Relaxed crystal structures

Mg2Al2Te2S3 (P-3m1), relaxed in r2SCAN+rVV10:
{"group": "P-3m1", "cell": {"a": 3.936, "c": 16.071}, "sites": [["Mg", "2d", "1/3", "2/3", 0.0913], ["Al", "2d", "1/3", "2/3", 0.6952], ["Te", "2d", "1/3", "2/3", 0.3864], ["S", "1a", 0, 0, 0], ["S", "2d", "1/3", "2/3", 0.83]]}

Mg2Ga2Te2S3 (P-3m1), relaxed in r2SCAN+rVV10:
{"group": "P-3m1", "cell": {"a": 3.937, "c": 16.019}, "sites": [["Mg", "2d", "1/3", "2/3", 0.092], ["Ga", "2d", "1/3", "2/3", 0.6938], ["Te", "2d", "1/3", "2/3", 0.3875], ["S", "1a", 0, 0, 0], ["S", "2d", "1/3", "2/3", 0.8306]]}
